Relaxed structures from a DFT study of these cases:
- cleavage on the (100) plane of Ga2O3 (C2/m); β-gallia-type structure, axes b < c < a, β = 104°
- the (100) surface of Ga2O3 (C2/m); β-gallia-type structure, axes b < c < a, β = 104°, cut between atomic planes 1.83 Å apart, with O outermost on both sides

They can include metastable forms, forms that only their symmetry keeps from distorting, and reference structures, such as a clean host or a free molecule. Many lattices were held, and may come from another functional. Learned potentials proposed many of the starting structures, and made any amorphous part.

A slab (12 Ga and 18 O atoms), relaxed in r2SCAN with the first 10 atoms held:
30
Lattice="3.045 0 0 0 5.8178 0 0 0 28.6" pbc="T T F"
O 0 0.123 12.21
O 0 2.738 12.314
Ga 1.522 1.527 12.385
Ga 0 4.35 13.195
O 1.522 4.393 14.23
O 1.522 1.392 14.321
Ga 0 1.435 15.356
O 0 3.047 16.237
Ga 1.522 4.258 16.166
O 0 5.662 16.341
O 1.549 1.653 6.272
O 1.549 4.165 6.293
Ga 0.029 2.907 6.541
Ga 1.548 0.006 7.155
O 0.024 0.019 8.22
O 0.021 2.88 8.437
Ga 1.543 2.919 9.454
Ga 0.021 5.741 10.18
O 1.543 4.539 10.296
O 1.534 1.308 10.382
O 1.511 4.486 18.168
O 1.504 1.257 18.253
Ga 3.025 0.057 18.367
Ga 1.504 2.876 19.097
O 3.026 2.916 20.114
O 3.023 5.78 20.327
Ga 1.5 5.802 21.39
Ga 3.022 2.903 22.009
O 1.501 1.641 22.256
O 1.501 4.155 22.277
